Relaxed surfaces of Cu2MgSnS4 (Pmn21)

Miller indices refer to the conventional cell with roughly a = 7.8 Å, b = 6.7 Å, c = 6.3 Å. A slab's termination, or an adsorbate's site, needn't be the most stable one. Unless it was free, the lattice is the bulk crystal's, which may come from another functional.

A (010) slab (8 Cu, 4 Mg, 16 S and 4 Sn atoms), relaxed in r2SCAN:
32
Lattice="6.3698 0 0 0 7.7751 0 0 0 25.6471" pbc="T T F"
S 0.863 1.937 7.112
S 0.863 5.838 7.112
Cu 2.948 1.948 7.853
Cu 2.948 5.827 7.853
S 3.966 0 8.25
Sn 0.064 0 8.289
S 3.983 3.888 8.336
Mg 0.104 3.888 8.35
S 0.753 0 10.639
Mg 3.215 0 10.61
S 0.781 3.888 10.721
Sn 3.213 3.888 10.669
Cu 0.021 1.937 11.677
Cu 0.021 5.838 11.677
S 4.096 1.951 11.827
S 4.096 5.824 11.827
S 0.911 1.937 13.821
S 0.911 5.838 13.821
Cu 3.206 1.951 13.97
Cu 3.206 5.824 13.97
S 3.966 0 14.926
Sn 0.028 0 14.978
Mg 0.031 3.888 15.037
S 3.938 3.888 15.009
S 0.798 0 17.311
Mg 3.289 0 17.297
S 0.781 3.888 17.397
Sn 3.249 3.888 17.359
Cu 6.133 1.94 17.794
Cu 6.133 5.835 17.794
S 4.048 1.951 18.535
S 4.048 5.825 18.535
